Relaxed structures: R-3m GeSb2Te4(0001) on F-43m ZnS(110)

5 cells of GeSb2Te4(0001) on 4 of ZnS(110), with [10-10] along [1-10]; the film is strained by +2.9% and +0.9% in the plane and −2.1% along its normal. The learned potential PET-MAD placed the film on the substrate, for up to three pairs of terminations. DFT then relaxed up to 6 Å on each side of the interface, with the rest of the substrate held and the rest of the film rigid, and the same atoms of each slab alone.

The interface (10 Ge, 40 S, 20 Sb, 40 Te and 40 Zn atoms), relaxed in r2SCAN+rVV10:
150
Lattice="-7.595 0 0 -3.7975 -10.7409 0 0 0 57.6" pbc="T T F"
S -7.597 -6.62 6.714
S -3.799 -6.62 6.714
S -7.597 -1.25 6.714
S -3.799 -1.25 6.714
Zn -9.497 -7.673 7.279
Zn -5.699 -7.673 7.279
Zn -5.699 -2.303 7.279
Zn -1.902 -2.303 7.279
Zn -7.593 -5.375 8.654
Zn -3.796 -5.375 8.654
Zn -7.593 -0.004 8.654
Zn -3.796 -0.004 8.654
S -9.493 -9.398 8.756
S -5.695 -9.398 8.756
S -5.695 -4.027 8.756
S -1.898 -4.027 8.756
S -7.594 -6.694 10.613
S -3.796 -6.694 10.613
S -7.594 -1.323 10.613
S -3.796 -1.323 10.613
Zn -9.493 -8.045 10.662
Zn -5.695 -8.045 10.662
Zn -5.695 -2.675 10.662
Zn -1.898 -2.675 10.662
S -9.494 -9.398 12.533
S -5.696 -9.398 12.533
Zn -7.595 -5.37 12.533
Zn -3.798 -5.37 12.533
S -5.696 -4.028 12.533
S -1.899 -4.028 12.533
Zn -3.798 0 12.533
Zn 0 0 12.533
Zn -9.494 -8.056 14.432
Zn -5.696 -8.056 14.432
S -7.595 -6.713 14.432
S -3.798 -6.713 14.432
Zn -5.696 -2.685 14.432
Zn -1.899 -2.685 14.432
S -7.595 -1.343 14.432
S -3.798 -1.343 14.432
S -9.494 -9.398 16.33
S -5.696 -9.398 16.33
Zn -7.595 -5.37 16.33
Zn -3.798 -5.37 16.33
S -5.696 -4.028 16.33
S -1.899 -4.028 16.33
Zn -3.798 0 16.33
Zn 0 0 16.33
Zn -9.494 -8.056 18.229
Zn -5.696 -8.056 18.229
S -7.595 -6.713 18.229
S -3.798 -6.713 18.229
Zn -5.696 -2.685 18.229
Zn -1.899 -2.685 18.229
S -7.595 -1.343 18.229
S -3.798 -1.343 18.229
Zn -7.595 -10.733 20.112
Zn -3.797 -10.729 20.112
S -9.493 -9.383 20.138
S -5.697 -9.384 20.136
Zn -7.595 -5.37 20.127
Zn -3.797 -5.354 20.102
S -5.699 -4.015 20.137
S -1.896 -4.016 20.134
S -7.594 -6.717 22.037
S -3.797 -6.713 22.001
S -7.595 -1.345 22.014
S -3.797 -1.347 22.017
Zn -9.497 -8.062 22.087
Zn -5.691 -8.061 22.082
Zn -5.702 -2.693 22.084
Zn -1.892 -2.694 22.079
Zn -7.594 -10.401 23.548
Zn -3.797 -5.023 23.516
Zn -3.798 -10.455 23.602
Zn -7.594 -5.101 23.66
S -9.504 -9.307 24.023
S -5.686 -9.302 24.017
S -5.697 -3.933 24.022
S -1.897 -3.934 24.013
Te -7.58 -5.708 26.848
Te -7.575 -1.313 26.812
Te -3.784 -7.727 26.868
Te -7.58 -10.016 26.962
Te -3.792 -3.458 26.956
Sb -5.055 -9.954 28.525
Sb -8.893 -7.791 28.545
Sb -1.288 -3.486 28.518
Sb -5.061 -5.657 28.563
Sb -5.086 -1.356 28.602
Te -6.339 -7.801 30.531
Te -2.531 -5.632 30.497
Te -2.523 -1.357 30.496
Te -10.139 -9.928 30.553
Te -6.351 -3.508 30.572
Ge -7.622 -9.944 32.19
Ge -3.825 -7.796 32.19
Ge -7.622 -5.648 32.19
Ge -3.825 -3.499 32.19
Ge -7.622 -1.351 32.19
Te -5.092 -9.947 33.851
Te -8.889 -7.798 33.851
Te -5.092 -5.65 33.851
Te -1.294 -3.502 33.851
Te -5.092 -1.354 33.851
Sb -10.166 -9.946 35.824
Sb -6.369 -7.798 35.824
Sb -2.571 -5.65 35.824
Sb -6.369 -3.502 35.824
Sb -2.571 -1.354 35.824
Te -7.639 -9.947 37.486
Te -3.841 -7.799 37.486
Te -7.639 -5.651 37.486
Te -3.841 -3.502 37.486
Te -7.639 -1.354 37.486
Te -5.067 -9.945 40.349
Te -8.865 -7.797 40.349
Te -5.067 -5.649 40.349
Te -1.27 -3.5 40.349
Te -5.067 -1.352 40.349
Sb -10.139 -9.942 42.01
Sb -6.342 -7.794 42.01
Sb -2.544 -5.646 42.01
Sb -6.342 -3.497 42.01
Sb -2.544 -1.349 42.01
Te -7.616 -9.945 43.981
Te -3.819 -7.797 43.981
Te -7.616 -5.649 43.981
Te -3.819 -3.501 43.981
Te -7.616 -1.353 43.981
Ge -5.09 -9.944 45.646
Ge -8.888 -7.796 45.646
Ge -5.09 -5.648 45.646
Ge -1.293 -3.499 45.646
Ge -5.09 -1.351 45.646
Te -10.174 -9.944 47.274
Te -6.377 -7.795 47.274
Te -2.579 -5.647 47.274
Te -6.377 -3.499 47.274
Te -2.579 -1.351 47.274
Sb -7.662 -9.944 49.252
Sb -3.864 -7.796 49.252
Sb -7.662 -5.648 49.252
Sb -3.864 -3.499 49.252
Sb -7.662 -1.351 49.252
Te -5.143 -9.946 50.912
Te -8.941 -7.798 50.912
Te -5.143 -5.65 50.912
Te -1.346 -3.502 50.912
Te -5.143 -1.354 50.912

The strained slab of R-3m GeSb2Te4(0001) alone (10 Ge, 20 Sb and 40 Te atoms), relaxed in r2SCAN+rVV10:
70
Lattice="-7.595 0 0 -3.7975 -10.7409 0 0 0 38.4" pbc="T T F"
Te -7.576 -9.945 7.203
Te -3.78 -7.796 7.203
Te -7.578 -5.649 7.203
Te -3.78 -3.499 7.204
Te -7.577 -1.353 7.203
Sb -5.061 -9.94 8.864
Sb -8.858 -7.791 8.866
Sb -5.061 -5.641 8.864
Sb -1.262 -3.494 8.865
Sb -5.06 -1.347 8.865
Te -10.145 -9.944 10.844
Te -6.347 -7.795 10.843
Te -2.551 -5.646 10.845
Te -6.348 -3.501 10.845
Te -2.549 -1.35 10.844
Ge -7.642 -9.943 12.475
Ge -3.845 -7.795 12.475
Ge -7.642 -5.647 12.475
Ge -3.845 -3.499 12.475
Ge -7.642 -1.351 12.475
Te -5.112 -9.946 14.136
Te -8.91 -7.798 14.136
Te -5.112 -5.65 14.136
Te -1.315 -3.502 14.136
Te -5.112 -1.353 14.136
Sb -10.187 -9.946 16.109
Sb -6.389 -7.798 16.109
Sb -2.592 -5.65 16.109
Sb -6.389 -3.501 16.109
Sb -2.592 -1.353 16.109
Te -7.659 -9.947 17.771
Te -3.862 -7.798 17.771
Te -7.659 -5.65 17.771
Te -3.862 -3.502 17.771
Te -7.659 -1.354 17.771
Te -5.088 -9.944 20.634
Te -8.885 -7.796 20.634
Te -5.088 -5.648 20.634
Te -1.29 -3.5 20.634
Te -5.088 -1.352 20.634
Sb -10.159 -9.941 22.295
Sb -6.362 -7.793 22.295
Sb -2.564 -5.645 22.295
Sb -6.362 -3.497 22.295
Sb -2.564 -1.349 22.295
Te -7.636 -9.945 24.266
Te -3.839 -7.797 24.266
Te -7.636 -5.649 24.266
Te -3.839 -3.5 24.266
Te -7.636 -1.352 24.266
Ge -5.111 -9.943 25.931
Ge -8.908 -7.795 25.931
Ge -5.111 -5.647 25.931
Ge -1.313 -3.499 25.931
Ge -5.111 -1.351 25.931
Te -10.194 -9.943 27.558
Te -6.397 -7.795 27.558
Te -2.599 -5.647 27.558
Te -6.397 -3.498 27.558
Te -2.6 -1.35 27.558
Sb -7.682 -9.943 29.537
Sb -3.885 -7.795 29.537
Sb -7.682 -5.647 29.537
Sb -3.885 -3.499 29.537
Sb -7.682 -1.351 29.537
Te -5.163 -9.946 31.197
Te -8.961 -7.798 31.197
Te -5.164 -5.65 31.197
Te -1.366 -3.501 31.197
Te -5.164 -1.353 31.197
